Relaxed crystal structures

Sc3HfB6 (Amm2), relaxed in r2SCAN:
{"group": "Amm2", "cell": {"a": 3.161, "b": 3.526, "c": 20.185}, "sites": [["Hf", "2b", 0.5, 0, 0.204], ["Sc", "2a", 0, 0, 0.0729], ["Sc", "2b", 0.5, 0, 0.9373], ["Sc", "2a", 0, 0, 0.8055], ["B", "2b", 0.5, 0, 0.3476], ["B", "2a", 0, 0, 0.3926], ["B", "2a", 0, 0, 0.4825], ["B", "2b", 0.5, 0, 0.527], ["B", "2b", 0.5, 0, 0.6175], ["B", "2a", 0, 0, 0.664]]}

ScHfB3 (Cmcm), relaxed in r2SCAN:
{"group": "Cmcm", "cell": {"a": 3.524, "b": 20.004, "c": 3.175}, "sites": [["Sc", "4c", 0, 0.0684, 0.25], ["Hf", "4c", 0, 0.7991, 0.25], ["B", "4c", 0, 0.3866, 0.25], ["B", "4c", 0, 0.4776, 0.25], ["B", "4c", 0, 0.6616, 0.25]]}

Sc5Hf2B13 (Pm), relaxed in r2SCAN:
{"group": "Pm", "cell": {"a": 8.395, "b": 3.469, "c": 8.385, "beta": 120.1}, "sites": [["Sc", "1a", 0.2381, 0, 0.0476], ["Sc", "1a", 0.8112, 0, 0.7622], ["Sc", "1a", 0.9522, 0, 0.1883], ["Sc", "1a", 0.6678, 0, 0.3331], ["Sc", "1a", 0.3842, 0, 0.4776], ["Hf", "1a", 0.5214, 0, 0.9027], ["Hf", "1a", 0.0965, 0, 0.6167], ["B", "1b", 0.2865, 0.5, 0.8567], ["B", "1b", 0.5722, 0.5, 0.7141], ["B", "1b", 0.8603, 0.5, 0.5693], ["B", "1b", 0.1434, 0.5, 0.4277], ["B", "1b", 0.4308, 0.5, 0.2886], ["B", "1b", 0.7111, 0.5, 0.1403], ["B", "1b", 0.2114, 0.5, 0.2619], ["B", "1b", 0.4748, 0.5, 0.0973], ["B", "1b", 0.7394, 0.5, 0.9477], ["B", "1b", 0.0534, 0.5, 0.7905], ["B", "1b", 0.3342, 0.5, 0.6648], ["B", "1b", 0.6237, 0.5, 0.5248], ["B", "1b", 0.9038, 0.5, 0.3764]]}

ScHfOs2 (Fm-3m), relaxed in PBEsol:
{"group": "Fm-3m", "cell": {"a": 6.397}, "sites": [["Sc", "4a", 0, 0, 0], ["Hf", "4b", 0.5, 0.5, 0.5], ["Os", "8c", 0.25, 0.25, 0.25]]}

Sc2HfTaOs4 (R-3m), relaxed in r2SCAN:
{"group": "R-3m", "cell": {"a": 4.525, "c": 22.176}, "sites": [["Hf", "3a", 0, 0, 0], ["Ta", "3b", 0, 0, 0.5], ["Sc", "6c", 0, 0, 0.2502], ["Os", "6c", 0, 0, 0.1272], ["Os", "6c", 0, 0, 0.3772]]}

Sc2HfWOs4 (R-3m), relaxed in r2SCAN:
{"group": "R-3m", "cell": {"a": 4.502, "c": 22.064}, "sites": [["Hf", "3a", 0, 0, 0], ["W", "3b", 0, 0, 0.5], ["Sc", "6c", 0, 0, 0.2503], ["Os", "6c", 0, 0, 0.1283], ["Os", "6c", 0, 0, 0.3787]]}

Sc2HfWReOs3 (R3m), relaxed in r2SCAN:
{"group": "R3m", "cell": {"a": 4.501, "c": 22.165}, "sites": [["Hf", "3a", 0, 0, 0], ["W", "3a", 0, 0, 0.4996], ["Sc", "3a", 0, 0, 0.2506], ["Sc", "3a", 0, 0, 0.75], ["Re", "3a", 0, 0, 0.1293], ["Os", "3a", 0, 0, 0.8724], ["Os", "3a", 0, 0, 0.3787], ["Os", "3a", 0, 0, 0.6219]]}

Sc3HfOs8 (P3m1), relaxed in r2SCAN:
{"group": "P3m1", "cell": {"a": 5.179, "c": 8.531}, "sites": [["Hf", "1b", "1/3", "2/3", 0.063], ["Sc", "1b", "1/3", "2/3", 0.4317], ["Sc", "1c", "2/3", "1/3", 0.5621], ["Sc", "1c", "2/3", "1/3", 0.9254], ["Os", "1a", 0, 0, -0.0058], ["Os", "1a", 0, 0, 0.4944], ["Os", "3d", 0.8268, 0.1732, 0.2443], ["Os", "3d", 0.1731, 0.8269, 0.7456]]}

Sc2HfTaRu4 (R-3m), relaxed in r2SCAN:
{"group": "R-3m", "cell": {"a": 4.508, "c": 22.095}, "sites": [["Hf", "3a", 0, 0, 0], ["Ta", "3b", 0, 0, 0.5], ["Sc", "6c", 0, 0, 0.2499], ["Ru", "6c", 0, 0, 0.1272], ["Ru", "6c", 0, 0, 0.3774]]}

Sc5Hf2Ta3Os10 (I4/mmm), relaxed in r2SCAN:
{"group": "I4/mmm", "cell": {"a": 4.516, "c": 31.997}, "sites": [["Ta", "2a", 0, 0, 0], ["Ta", "4e", 0, 0, 0.2], ["Hf", "4e", 0, 0, 0.3999], ["Sc", "2b", 0, 0, 0.5], ["Sc", "4e", 0, 0, 0.1001], ["Sc", "4e", 0, 0, 0.2998], ["Os", "8g", 0, 0.5, 0.0489], ["Os", "8g", 0, 0.5, 0.1518], ["Os", "4d", 0, 0.5, 0.25]]}

Sc5Hf2Ta3Os10 (I4/mmm), relaxed in PBEsol:
{"group": "I4/mmm", "cell": {"a": 4.487, "c": 31.803}, "sites": [["Ta", "2a", 0, 0, 0], ["Ta", "4e", 0, 0, 0.2], ["Hf", "4e", 0, 0, 0.3999], ["Sc", "2b", 0, 0, 0.5], ["Sc", "4e", 0, 0, 0.1001], ["Sc", "4e", 0, 0, 0.2998], ["Os", "8g", 0, 0.5, 0.049], ["Os", "8g", 0, 0.5, 0.1517], ["Os", "4d", 0, 0.5, 0.25]]}

Sc5Hf2Ta3Os10 (Immm), relaxed in r2SCAN:
{"group": "Immm", "cell": {"a": 4.518, "b": 22.586, "c": 6.396}, "sites": [["Ta", "2a", 0, 0, 0], ["Ta", "4g", 0, 0.2001, 0], ["Hf", "4g", 0, 0.4, 0], ["Sc", "2c", 0.5, 0.5, 0], ["Sc", "4h", 0, 0.1996, 0.5], ["Sc", "4h", 0, 0.3998, 0.5], ["Os", "4j", 0.5, 0, 0.2439], ["Os", "8l", 0, 0.1003, 0.2437], ["Os", "8l", 0, 0.2984, 0.2533]]}

Sc5Hf2Ta3Os10 (R-3m), relaxed in r2SCAN:
{"group": "R-3m", "cell": {"a": 4.519, "c": 55.358}, "sites": [["Ta", "3a", 0, 0, 0], ["Ta", "6c", 0, 0, 0.1999], ["Hf", "6c", 0, 0, 0.4001], ["Sc", "3b", 0, 0, 0.5], ["Sc", "6c", 0, 0, 0.1001], ["Sc", "6c", 0, 0, 0.2999], ["Os", "6c", 0, 0, 0.0493], ["Os", "6c", 0, 0, 0.1502], ["Os", "6c", 0, 0, 0.2488], ["Os", "6c", 0, 0, 0.3492], ["Os", "6c", 0, 0, 0.4512]]}
